Relaxed structures: Pm-3m ZrRh3(111) on Pm-3m VIr3(111)

1 cell of ZrRh3(111) on 1 of VIr3(111), with [01-1] along [10-1]; the film is strained by −3.1% and −3.1% in the plane and +2.0% along its normal. The learned potential PET-MAD placed the film on the substrate, for up to three pairs of terminations. DFT then relaxed up to 6 Å on each side of the interface, with the rest of the substrate held and the rest of the film rigid, and the same atoms of each slab alone.

The interface (18 Ir, 18 Rh, 6 V and 6 Zr atoms), relaxed in r2SCAN+rVV10:
48
Lattice="5.3735 0 0 -2.6868 4.6536 0 0 0 38.4" pbc="T T F"
Ir 0.002 1.585 6.907
Ir -1.313 3.859 6.908
Ir 1.316 3.86 6.907
V 2.688 1.549 6.967
V -0.003 3.103 8.946
Ir 1.338 0.774 9.041
Ir 4.033 0.774 9.039
Ir 2.687 3.108 9.041
Ir 2.688 0.005 11.236
Ir 1.345 2.324 11.236
Ir 4.027 2.327 11.236
V -2.682 4.653 11.29
Ir 0 1.547 13.424
V 2.686 1.552 13.434
Ir -1.344 3.879 13.427
Ir 1.348 3.88 13.424
Ir 1.343 0.779 15.615
Ir 4.027 0.778 15.62
Ir 2.684 3.101 15.615
V -0.001 3.104 15.68
Ir -1.325 2.343 17.782
Ir 1.321 2.341 17.786
Ir -0.004 4.63 17.782
V -2.685 4.652 17.907
Rh -0.002 1.527 20.021
Rh -1.365 3.891 20.022
Rh 1.364 3.892 20.021
Zr 2.688 1.551 20.169
Rh 1.339 0.77 22.377
Rh 4.035 0.773 22.376
Zr 0.004 3.099 22.383
Rh 2.689 3.108 22.377
Rh -1.334 2.323 24.681
Rh 1.35 2.323 24.684
Zr -2.681 4.65 24.685
Rh 0.007 4.647 24.68
Rh 0.01 1.546 26.983
Zr 2.696 1.546 26.983
Rh -1.333 3.872 26.982
Rh 1.352 3.872 26.982
Rh 1.351 0.769 29.271
Rh 4.041 0.769 29.271
Zr 0.006 3.097 29.274
Rh 2.694 3.099 29.272
Rh -1.329 2.328 31.534
Rh 1.345 2.329 31.53
Rh 0.009 4.645 31.535
Zr -2.677 4.651 31.518

The strained slab of Pm-3m ZrRh3(111) alone (18 Rh and 6 Zr atoms), relaxed in r2SCAN+rVV10:
24
Lattice="5.3735 0 0 -2.6868 4.6536 0 0 0 25.6" pbc="T T F"
Zr 2.691 1.546 7.112
Rh 0.001 1.553 7.093
Rh -1.336 3.871 7.066
Rh 1.34 3.872 7.092
Rh 1.348 0.773 9.345
Zr -0.002 3.101 9.348
Rh 2.689 3.095 9.346
Rh 4.028 0.774 9.361
Rh 1.342 2.324 11.642
Rh 4.03 2.324 11.643
Rh -0.001 4.65 11.642
Zr 2.684 4.652 11.673
Rh 0.003 1.545 13.948
Zr 2.69 1.545 13.947
Rh -1.34 3.872 13.946
Rh 1.346 3.871 13.947
Rh 1.344 0.769 16.235
Rh 4.034 0.769 16.236
Zr -0.001 3.097 16.238
Rh 2.688 3.099 16.237
Rh -1.335 2.328 18.499
Rh 1.338 2.328 18.494
Rh 0.002 4.645 18.499
Zr -2.684 4.651 18.482
